Relaxed structures from a DFT study of Al(CH3CH(CH2)CH3)(N(CH3)2) adsorbed on Al-terminated γ-TiAl(110)

They can include metastable forms and reference structures, such as a clean host or a free molecule. Learned potentials proposed many of the starting structures, and made any amorphous part.

A slab (Al49C6H15NTi36), relaxed in rev-vdW-DF2 with the first 48 atoms held:
107
Lattice="12.1905 0 0 -4.0635 11.2331 0 0 0 27.5" pbc="T T F"
Al 0 1.404 6
Al 4.064 1.404 6
Al 8.127 1.404 6
Al 0 4.212 6
Al 4.064 4.212 6
Al 8.127 4.212 6
Al 0 7.021 6
Al 4.064 7.021 6
Al 8.127 7.021 6
Al 0 9.829 6
Al 4.064 9.829 6
Al 8.127 9.829 6
Ti 2.032 0 7.404
Ti 6.095 0 7.404
Ti 10.159 0 7.404
Ti 2.032 2.808 7.404
Ti 6.095 2.808 7.404
Ti 10.159 2.808 7.404
Ti -2.032 5.617 7.404
Ti 2.032 5.617 7.404
Ti 6.095 5.617 7.404
Ti -2.032 8.425 7.404
Ti 2.032 8.425 7.404
Ti 6.095 8.425 7.404
Al 0 1.404 8.808
Al 4.064 1.404 8.808
Al 8.127 1.404 8.808
Al 0 4.212 8.808
Al 4.064 4.212 8.808
Al 8.127 4.212 8.808
Al 0 7.021 8.808
Al 4.064 7.021 8.808
Al 8.127 7.021 8.808
Al 0 9.829 8.808
Al 4.064 9.829 8.808
Al 8.127 9.829 8.808
Ti 2.032 0 10.212
Ti 6.095 0 10.212
Ti 10.159 0 10.212
Ti 2.032 2.808 10.212
Ti 6.095 2.808 10.212
Ti 10.159 2.808 10.212
Ti -2.032 5.617 10.212
Ti 2.032 5.617 10.212
Ti 6.095 5.617 10.212
Ti -2.032 8.425 10.212
Ti 2.032 8.425 10.212
Ti 6.095 8.425 10.212
Al 0.007 1.419 11.631
Al 4.062 1.4 11.649
Al 8.115 1.397 11.649
Al 0.001 4.216 11.636
Al 4.063 4.217 11.628
Al 8.124 4.199 11.638
Al -0.002 7.024 11.636
Al 4.068 7.029 11.635
Al 8.126 7.009 11.627
Al 0.002 9.828 11.632
Al 4.066 9.838 11.63
Al 8.131 9.829 11.621
Ti 2.006 0.011 13.031
Ti 10.216 0.012 13.036
Ti 2.028 5.643 13.04
Ti 6.103 5.604 13.038
Ti 10.153 5.61 13.043
Ti -2.068 8.417 13.036
Ti 6.126 8.426 13.029
Ti 2.05 2.821 13.058
Ti 6.068 2.793 13.061
Ti 10.165 2.801 13.066
Ti 2.054 8.438 13.053
Ti 1.997 11.223 13.097
Al 4.047 4.253 14.335
Al -0.072 9.793 14.319
Al 4.14 9.826 14.325
Al 0.028 1.419 14.381
Al 8.153 1.385 14.372
Al 0.008 4.225 14.364
Al 8.125 4.197 14.368
Al -0.018 7.029 14.355
Al 4.089 7.037 14.358
Al 8.123 7.008 14.361
Al 8.131 9.831 14.367
Al 3.957 1.448 14.553
Al 1.892 11.197 15.805
N 4.511 1.199 16.455
H 5.831 2.862 16.552
H 4.659 10.039 16.699
H -0.984 10.896 16.812
H 8.413 1.229 17.243
C 5.053 2.376 17.161
C 3.49 0.558 17.307
H 2.292 9.235 17.345
H 4.258 3.119 17.36
C 2.628 10.287 17.431
H 2.65 1.252 17.493
C 4.148 10.319 17.652
C 8.694 0.489 18.015
H 9.788 0.53 18.125
H 5.495 2.078 18.13
H 3.918 0.257 18.279
H 2.131 10.688 18.336
H 4.31 8.275 18.398
C 4.604 9.294 18.694
H 5.698 9.309 18.825
H 8.239 0.818 18.965
H 4.14 9.507 19.672

A slab (Al49C6H15NTi36), relaxed in rev-vdW-DF2 with the first 48 atoms held:
107
Lattice="12.1905 0 0 -4.0635 11.2331 0 0 0 27.5" pbc="T T F"
Al 0 1.404 6
Al 4.064 1.404 6
Al 8.127 1.404 6
Al 0 4.212 6
Al 4.064 4.212 6
Al 8.127 4.212 6
Al 0 7.021 6
Al 4.064 7.021 6
Al 8.127 7.021 6
Al 0 9.829 6
Al 4.064 9.829 6
Al 8.127 9.829 6
Ti 2.032 0 7.404
Ti 6.095 0 7.404
Ti 10.159 0 7.404
Ti 2.032 2.808 7.404
Ti 6.095 2.808 7.404
Ti 10.159 2.808 7.404
Ti -2.032 5.617 7.404
Ti 2.032 5.617 7.404
Ti 6.095 5.617 7.404
Ti -2.032 8.425 7.404
Ti 2.032 8.425 7.404
Ti 6.095 8.425 7.404
Al 0 1.404 8.808
Al 4.064 1.404 8.808
Al 8.127 1.404 8.808
Al 0 4.212 8.808
Al 4.064 4.212 8.808
Al 8.127 4.212 8.808
Al 0 7.021 8.808
Al 4.064 7.021 8.808
Al 8.127 7.021 8.808
Al 0 9.829 8.808
Al 4.064 9.829 8.808
Al 8.127 9.829 8.808
Ti 2.032 0 10.212
Ti 6.095 0 10.212
Ti 10.159 0 10.212
Ti 2.032 2.808 10.212
Ti 6.095 2.808 10.212
Ti 10.159 2.808 10.212
Ti -2.032 5.617 10.212
Ti 2.032 5.617 10.212
Ti 6.095 5.617 10.212
Ti -2.032 8.425 10.212
Ti 2.032 8.425 10.212
Ti 6.095 8.425 10.212
Al 0.002 1.409 11.649
Al 4.056 1.389 11.631
Al 8.139 1.411 11.649
Al -0.002 4.214 11.632
Al 4.06 4.212 11.621
Al 8.124 4.204 11.629
Al 0.002 7.017 11.636
Al 4.064 7.032 11.627
Al 8.122 7.013 11.635
Al -0.001 9.825 11.636
Al 4.067 9.843 11.638
Al 8.128 9.825 11.628
Ti 2.058 2.798 13.031
Ti 6.038 2.796 13.035
Ti 2.068 5.624 13.036
Ti 6.064 5.616 13.028
Ti -2.028 8.399 13.04
Ti 2.038 8.432 13.043
Ti 6.088 8.438 13.038
Ti 6.089 0.007 13.066
Ti 10.186 0.015 13.061
Ti 10.193 2.819 13.096
Ti 10.136 5.604 13.053
Ti -2.05 11.22 13.059
Al 0.072 4.248 14.318
Al 8.05 4.216 14.324
Al 8.143 9.789 14.336
Al 4.036 1.389 14.381
Al 8.101 1.423 14.37
Al 4.06 4.211 14.367
Al 0.018 7.012 14.355
Al 4.068 7.034 14.361
Al 8.101 7.005 14.358
Al -0.008 9.817 14.364
Al 4.065 9.844 14.368
Al 0.106 1.362 14.553
Al 10.295 2.844 15.803
N -0.451 1.611 16.455
H 6.359 11.18 16.549
H 7.53 4.01 16.672
H 0.979 3.148 16.813
C 11.198 0.434 17.16
H 7.822 1.587 17.229
C 0.568 2.254 17.308
H 9.897 4.802 17.348
C 9.552 3.753 17.427
H 7.93 10.925 17.36
H 1.408 1.561 17.497
C 8.03 3.731 17.633
C 7.536 2.331 17.995
H 10.755 0.731 18.128
H 6.44 2.297 18.091
H 0.138 2.555 18.279
H 10.038 3.345 18.335
H 7.869 5.779 18.364
C 7.567 4.764 18.663
H 6.471 4.754 18.78
H 7.977 2.004 18.951
H 8.017 4.554 19.647

A slab (Al49C6H15NTi36), relaxed in rev-vdW-DF2 with the first 48 atoms held:
107
Lattice="12.1905 0 0 -4.0635 11.2331 0 0 0 27.5" pbc="T T F"
Al 0 1.404 6
Al 4.064 1.404 6
Al 8.127 1.404 6
Al 0 4.212 6
Al 4.064 4.212 6
Al 8.127 4.212 6
Al 0 7.021 6
Al 4.064 7.021 6
Al 8.127 7.021 6
Al 0 9.829 6
Al 4.064 9.829 6
Al 8.127 9.829 6
Ti 2.032 0 7.404
Ti 6.095 0 7.404
Ti 10.159 0 7.404
Ti 2.032 2.808 7.404
Ti 6.095 2.808 7.404
Ti 10.159 2.808 7.404
Ti -2.032 5.617 7.404
Ti 2.032 5.617 7.404
Ti 6.095 5.617 7.404
Ti -2.032 8.425 7.404
Ti 2.032 8.425 7.404
Ti 6.095 8.425 7.404
Al 0 1.404 8.808
Al 4.064 1.404 8.808
Al 8.127 1.404 8.808
Al 0 4.212 8.808
Al 4.064 4.212 8.808
Al 8.127 4.212 8.808
Al 0 7.021 8.808
Al 4.064 7.021 8.808
Al 8.127 7.021 8.808
Al 0 9.829 8.808
Al 4.064 9.829 8.808
Al 8.127 9.829 8.808
Ti 2.032 0 10.212
Ti 6.095 0 10.212
Ti 10.159 0 10.212
Ti 2.032 2.808 10.212
Ti 6.095 2.808 10.212
Ti 10.159 2.808 10.212
Ti -2.032 5.617 10.212
Ti 2.032 5.617 10.212
Ti 6.095 5.617 10.212
Ti -2.032 8.425 10.212
Ti 2.032 8.425 10.212
Ti 6.095 8.425 10.212
Al 0.003 1.413 11.634
Al 4.067 1.405 11.622
Al 8.127 1.402 11.629
Al 4.071 4.227 11.633
Al 8.125 4.21 11.647
Al -0.004 7.006 11.636
Al 4.064 7.023 11.637
Al 8.127 7.027 11.628
Al -0.001 9.818 11.626
Al 4.06 9.83 11.633
Al 8.133 9.838 11.634
Al -0.012 4.202 11.654
Ti 2.064 0.003 13.036
Ti 2.089 2.819 13.046
Ti 6.073 2.821 13.03
Ti -2.021 8.414 13.038
Ti 2.023 8.413 13.041
Ti 6.092 8.452 13.039
Ti 1.998 11.223 13.031
Ti 10.173 0.012 13.051
Ti 10.114 2.795 13.094
Ti 2.033 5.604 13.07
Ti 6.117 5.631 13.059
Ti 10.133 5.6 13.059
Al 0.073 1.404 14.326
Al 8.044 1.363 14.316
Al 8.112 7.064 14.336
Al 4.04 9.832 14.35
Al 4.077 1.405 14.366
Al 0.019 4.184 14.383
Al 4.097 4.229 14.38
Al -0.003 7.004 14.369
Al 4.071 7.032 14.363
Al 0 9.815 14.361
Al 8.155 9.844 14.352
Al 8.027 4.26 14.552
Al 9.995 2.732 15.811
N 8.588 4.016 16.453
H 9.96 5.637 16.532
H 6.569 11.083 16.586
H 7.079 2.559 16.816
C 9.163 5.187 17.142
H 8.335 0.487 17.314
C 7.541 3.427 17.312
H 8.392 5.96 17.324
C 10.789 1.841 17.423
H -0.306 2 17.378
H 6.743 4.165 17.508
C 10.505 0.333 17.578
C 9.068 0.068 18.024
H 9.586 4.892 18.12
H 4.802 10.221 18.101
H -3.72 11.03 18.185
H 10.46 2.37 18.341
H 7.962 3.099 18.279
C 7.434 10.897 18.534
H 7.24 9.815 18.621
H 8.874 0.52 19.012
H 11.424 0.103 19.543

A slab (Al49C6H15NTi36), relaxed in rev-vdW-DF2 with the first 48 atoms held:
107
Lattice="12.1905 0 0 -4.0635 11.2331 0 0 0 27.5" pbc="T T F"
Al 0 1.404 6
Al 4.064 1.404 6
Al 8.127 1.404 6
Al 0 4.212 6
Al 4.064 4.212 6
Al 8.127 4.212 6
Al 0 7.021 6
Al 4.064 7.021 6
Al 8.127 7.021 6
Al 0 9.829 6
Al 4.064 9.829 6
Al 8.127 9.829 6
Ti 2.032 0 7.404
Ti 6.095 0 7.404
Ti 10.159 0 7.404
Ti 2.032 2.808 7.404
Ti 6.095 2.808 7.404
Ti 10.159 2.808 7.404
Ti -2.032 5.617 7.404
Ti 2.032 5.617 7.404
Ti 6.095 5.617 7.404
Ti -2.032 8.425 7.404
Ti 2.032 8.425 7.404
Ti 6.095 8.425 7.404
Al 0 1.404 8.808
Al 4.064 1.404 8.808
Al 8.127 1.404 8.808
Al 0 4.212 8.808
Al 4.064 4.212 8.808
Al 8.127 4.212 8.808
Al 0 7.021 8.808
Al 4.064 7.021 8.808
Al 8.127 7.021 8.808
Al 0 9.829 8.808
Al 4.064 9.829 8.808
Al 8.127 9.829 8.808
Ti 2.032 0 10.212
Ti 6.095 0 10.212
Ti 10.159 0 10.212
Ti 2.032 2.808 10.212
Ti 6.095 2.808 10.212
Ti 10.159 2.808 10.212
Ti -2.032 5.617 10.212
Ti 2.032 5.617 10.212
Ti 6.095 5.617 10.212
Ti -2.032 8.425 10.212
Ti 2.032 8.425 10.212
Ti 6.095 8.425 10.212
Al 0.001 1.404 11.631
Al 4.068 1.413 11.632
Al 8.131 1.403 11.623
Al -0.002 4.21 11.648
Al 8.134 4.226 11.632
Al 0 7.026 11.627
Al 4.061 7.008 11.638
Al 8.128 7.023 11.636
Al 0.005 9.838 11.635
Al 4.063 9.819 11.629
Al 8.125 9.832 11.634
Al 4.053 4.205 11.65
Ti 2.049 0.015 13.047
Ti 6.122 0.002 13.037
Ti 6.152 2.818 13.043
Ti 10.135 2.819 13.033
Ti 2.039 8.414 13.04
Ti 6.092 8.418 13.043
Ti -2.037 8.45 13.037
Ti 6.068 11.227 13.037
Ti 1.994 2.803 13.09
Ti -2.014 5.629 13.059
Ti 2.007 5.602 13.063
Ti 6.1 5.607 13.066
Al -0.065 1.374 14.323
Al 4.132 1.405 14.326
Al -0.02 7.062 14.33
Al 8.137 1.404 14.367
Al 4.093 4.19 14.375
Al 8.156 4.227 14.382
Al 4.065 7.007 14.368
Al 8.135 7.032 14.363
Al 0.018 9.845 14.357
Al 4.063 9.817 14.36
Al 8.112 9.838 14.356
Al -0.111 4.252 14.552
Al 1.91 2.803 15.8
N 0.47 4.036 16.458
H 1.734 5.744 16.521
H 11.289 2.455 16.854
H 3.422 1.136 17.048
C 0.949 5.263 17.125
C -0.526 3.376 17.328
H 0.123 5.989 17.255
C 2.645 1.847 17.399
H 3.976 4.343 17.364
H -1.393 4.04 17.5
H 5.155 3.036 17.615
H 1.829 1.196 17.773
C 4.342 3.604 18.1
H 1.358 5.032 18.123
H -0.085 3.114 18.305
C 3.228 2.664 18.566
H 4.778 4.167 18.939
H 2.419 3.283 18.998
H 4.567 1.114 19.3
C 3.745 1.744 19.679
H 2.95 1.075 20.041
H 4.127 2.319 20.537
